Relaxed crystal structures

KNaCuSi4O10 (P-1), relaxed in r2SCAN:
{"group": "P-1", "cell": {"a": 6.975, "b": 7.976, "c": 9.782, "alpha": 105.41, "beta": 99.29, "gamma": 114.08}, "sites": [["K", "2i", 0.1751, 0.2942, 0.4976], ["Na", "2i", 0.1656, 0.6254, 0.9084], ["Cu", "2i", 0.3303, 0.3665, 0.0868], ["Si", "2i", 0.0632, 0.8537, 0.2232], ["Si", "2i", 0.3073, 0.6723, 0.357], ["Si", "2i", 0.3457, 0.1127, 0.7782], ["Si", "2i", 0.4612, 0.7833, 0.7099], ["O", "2i", 0.0545, 0.3037, 0.9419], ["O", "2i", 0.0931, 0.0659, 0.7057], ["O", "2i", 0.1288, 0.7552, 0.3384], ["O", "2i", 0.2088, 0.4532, 0.2427], ["O", "2i", 0.2816, 0.0535, 0.2443], ["O", "2i", 0.3267, 0.8985, 0.7721], ["O", "2i", 0.3612, 0.6816, 0.528], ["O", "2i", 0.4221, 0.6075, 0.7676], ["O", "2i", 0.4634, 0.1684, 0.6537], ["O", "2i", 0.4648, 0.2831, 0.9377]]}

CuMgSi2O6 (P21/c), relaxed in r2SCAN:
{"group": "P2_1/c", "cell": {"a": 9.776, "b": 8.895, "c": 5.245, "beta": 111.05}, "sites": [["Mg", "4e", 0.2496, 0.6535, 0.2299], ["Cu", "4e", 0.2501, 0.0057, 0.2247], ["Si", "4e", 0.0508, 0.3368, 0.2995], ["Si", "4e", 0.5501, 0.8377, 0.2639], ["O", "4e", 0.8749, 0.3314, 0.1718], ["O", "4e", 0.1274, 0.4997, 0.3425], ["O", "4e", 0.1148, 0.2729, 0.6157], ["O", "4e", 0.3715, 0.841, 0.1408], ["O", "4e", 0.6354, 0.9907, 0.3937], ["O", "4e", 0.5998, 0.7112, 0.508]]}

LiCuSi2B12 (C2/m), relaxed in r2SCAN:
{"group": "C2/m", "cell": {"a": 10.966, "b": 6.149, "c": 8.378, "beta": 89.2}, "sites": [["Cu", "4i", 0.3159, 0, 0.182], ["Li", "4i", 0.182, 0, 0.6646], ["Si", "4i", 0.3348, 0, 0.8882], ["Si", "4i", 0.1648, 0, 0.3832], ["B", "8j", 0.9618, 0.1572, 0.168], ["B", "8j", 0.5403, 0.1598, 0.6658], ["B", "8j", 0.0789, 0.2332, 0.0286], ["B", "8j", 0.4207, 0.2325, 0.5336], ["B", "4i", 0.1039, 0, 0.147], ["B", "4i", 0.4012, 0, 0.6555], ["B", "4i", 0.1508, 0, 0.9405], ["B", "4i", 0.3467, 0, 0.4498]]}

LiCuSi2B12 (Pc), relaxed in r2SCAN:
{"group": "Pc", "cell": {"a": 6.358, "b": 8.313, "c": 6.195, "beta": 120.12}, "sites": [["Cu", "2a", 0.58, 0.9224, 0.46], ["Li", "2a", 0.408, 0.5832, 0.8898], ["Si", "2a", 0.6686, 0.6414, 0.376], ["Si", "2a", 0.3205, 0.8594, 0.7103], ["B", "2a", 0.9119, 0.9171, 0.1573], ["B", "2a", 0.9149, 0.9196, 0.8491], ["B", "2a", 0.0754, 0.5817, 0.2417], ["B", "2a", 0.0718, 0.58, 0.9285], ["B", "2a", 0.1483, 0.7818, 0.3552], ["B", "2a", 0.149, 0.7808, 0.8934], ["B", "2a", 0.8378, 0.7156, 0.1943], ["B", "2a", 0.8368, 0.7194, 0.7337], ["B", "2a", 0.1933, 0.9027, 0.1483], ["B", "2a", 0.7978, 0.5937, 0.9429], ["B", "2a", 0.2971, 0.693, 0.1979], ["B", "2a", 0.689, 0.8035, 0.891]]}

LiCuSi2B12 (P-1), relaxed in r2SCAN:
{"group": "P-1", "cell": {"a": 6.351, "b": 8.322, "c": 6.185, "alpha": 89.86, "beta": 119.88, "gamma": 88.9}, "sites": [["Cu", "2i", 0.6011, 0.1776, 0.4058], ["Li", "2i", 0.5895, 0.3338, 0.9189], ["Si", "2i", 0.6731, 0.893, 0.33], ["Si", "2i", 0.6716, 0.6104, 0.8271], ["B", "2i", 0.9233, 0.1689, 0.12], ["B", "2i", 0.9219, 0.1724, 0.809], ["B", "2i", 0.1554, 0.0257, 0.3113], ["B", "2i", 0.1562, 0.0309, 0.8489], ["B", "2i", 0.2045, 0.1485, 0.1069], ["B", "2i", 0.3019, 0.9386, 0.1483], ["B", "2i", 0.9197, 0.3344, 0.6168], ["B", "2i", 0.9207, 0.3324, 0.3055], ["B", "2i", 0.1579, 0.4648, 0.8105], ["B", "2i", 0.1549, 0.4658, 0.3485], ["B", "2i", 0.194, 0.3412, 0.5975], ["B", "2i", 0.3046, 0.5499, 0.6516]]}

LiCuSi2B12 (Cc), relaxed in r2SCAN:
{"group": "Cc", "cell": {"a": 6.193, "b": 11.01, "c": 8.308, "beta": 89.76}, "sites": [["Cu", "4a", 0.12, 0.041, 0.172], ["Li", "4a", 0.1326, 0.4559, 0.8323], ["Si", "4a", -0.0035, 0.0862, 0.8905], ["Si", "4a", -0.0068, 0.4123, 0.1082], ["B", "4a", 0.1529, 0.7093, 0.1642], ["B", "4a", 0.8425, 0.7099, 0.167], ["B", "4a", 0.1513, 0.7909, 0.8286], ["B", "4a", 0.8405, 0.7883, 0.8272], ["B", "4a", 0.2284, 0.8263, 0.0281], ["B", "4a", 0.7662, 0.8274, 0.0288], ["B", "4a", 0.2266, 0.6712, 0.962], ["B", "4a", 0.7664, 0.6715, 0.9674], ["B", "4a", -0.0015, 0.8491, 0.1505], ["B", "4a", -0.0044, 0.6515, 0.8415], ["B", "4a", -0.004, 0.9009, 0.942], ["B", "4a", -0.0016, 0.5974, 0.0526]]}

LiCuSi2B12 (R3m), relaxed in r2SCAN:
{"group": "R3m", "cell": {"a": 6.174, "c": 12.752}, "sites": [["Cu", "3a", 0, 0, 0.238], ["Li", "3a", 0, 0, 0.7518], ["Si", "3a", 0, 0, 0.4108], ["Si", "3a", 0, 0, 0.5854], ["B", "9b", 0.1062, 0.8938, 0.8902], ["B", "9b", 0.887, 0.113, 0.1078], ["B", "9b", 0.1552, 0.8448, 0.0252], ["B", "9b", 0.8446, 0.1554, 0.9724]]}
